Relaxed crystal structures

Y2InGe2 (Cmmm), relaxed in r2SCAN:
{"group": "Cmmm", "cell": {"a": 3.867, "b": 14.712, "c": 4.121}, "sites": [["Y", "4i", 0, 0.1361, 0], ["Ge", "4j", 0, 0.3054, 0.5], ["In", "2c", 0.5, 0, 0.5]]}

Y2CdGe2 (Cmmm), relaxed in r2SCAN:
{"group": "Cmmm", "cell": {"a": 3.859, "b": 14.452, "c": 4.122}, "sites": [["Y", "4i", 0, 0.1359, 0], ["Ge", "4j", 0, 0.306, 0.5], ["Cd", "2c", 0.5, 0, 0.5]]}

Y2MgGe2 (Cmmm), relaxed in r2SCAN:
{"group": "Cmmm", "cell": {"a": 3.873, "b": 14.318, "c": 4.197}, "sites": [["Y", "4i", 0, 0.1383, 0], ["Ge", "4j", 0, 0.3076, 0.5], ["Mg", "2c", 0.5, 0, 0.5]]}

Y2MgNi2 (Cmmm), relaxed in r2SCAN:
{"group": "Cmmm", "cell": {"a": 3.906, "b": 14.468, "c": 3.692}, "sites": [["Y", "4i", 0, 0.1416, 0], ["Ni", "4j", 0, 0.2989, 0.5], ["Mg", "2c", 0.5, 0, 0.5]]}

Y2InGaGe (Pmc21), relaxed in r2SCAN:
{"group": "Pmc2_1", "cell": {"a": 4.307, "b": 7.25, "c": 7.245}, "sites": [["Y", "2a", 0, 0.4262, 0.179], ["Y", "2a", 0, 0.0748, 0.8261], ["Ge", "2b", 0.5, 0.6278, 0.3807], ["Ga", "2b", 0.5, 0.8718, 0.6244], ["In", "2b", 0.5, 0.7583, -0.0015]]}
